Relaxed structures: P-3m1 BaMg2As2(0001) on R-3m Bi2Te2Se(0001)

1 cell of BaMg2As2(0001) on 1 of Bi2Te2Se(0001), with [1-210] along [1-210]; the film is strained by −3.6% and −3.6% in the plane and +2.3% along its normal. The learned potential PET-MAD placed the film on the substrate, for up to three pairs of terminations. DFT then relaxed up to 6 Å on each side of the interface, with the rest of the substrate held and the rest of the film rigid, and the same atoms of each slab alone.

The interface (6 As, 3 Ba, 6 Bi, 6 Mg, 3 Se and 6 Te atoms), relaxed in r2SCAN+rVV10:
30
Lattice="4.3063 0 0 -2.1532 3.7294 0 0 0 67.2" pbc="T T F"
Te 0.008 0.005 7.405
Bi 2.159 1.248 9.16
Se 0.005 2.49 11.011
Bi 0 0 12.848
Te 2.153 1.243 14.606
Te 0 2.486 17.711
Bi 0 0 19.47
Se 2.153 1.243 21.316
Bi 0 2.486 23.163
Te 0 0 24.921
Te 2.153 1.243 28.026
Bi 0 2.486 29.785
Se 4.304 0.001 31.647
Bi 2.148 1.244 33.467
Te -0.008 2.491 35.225
Mg -0.003 2.499 38.198
As -0.001 0.012 38.914
Ba 2.146 1.258 41.094
As -0.009 2.503 43.283
Mg -0.009 0.016 44.109
Mg -0.01 2.502 46.01
As -0.009 0.017 46.835
Ba 2.144 1.26 49.01
As -0.009 2.503 51.186
Mg -0.009 0.016 52.012
Mg -0.01 2.502 53.913
As -0.009 0.017 54.739
Ba 2.141 1.263 56.9
As -0.01 2.5 59.138
Mg 4.295 0.013 59.797

The strained slab of P-3m1 BaMg2As2(0001) alone (6 As, 3 Ba and 6 Mg atoms), relaxed in r2SCAN+rVV10:
15
Lattice="4.3063 0 0 -2.1532 3.7294 0 0 0 35.84" pbc="T T F"
Mg -0.003 2.502 7.134
As -0.002 0.015 7.793
Ba 2.153 1.259 10.031
As 0.001 2.501 12.193
Mg 0.001 0.014 13.019
Mg 0.001 2.5 14.919
As 0.001 0.015 15.745
Ba 2.154 1.258 17.919
As 0.001 2.501 20.096
Mg 0.001 0.014 20.922
Mg 0.001 2.5 22.822
As 0.001 0.015 23.648
Ba 2.152 1.261 25.809
As 0.001 2.497 28.047
Mg -0.001 0.01 28.706
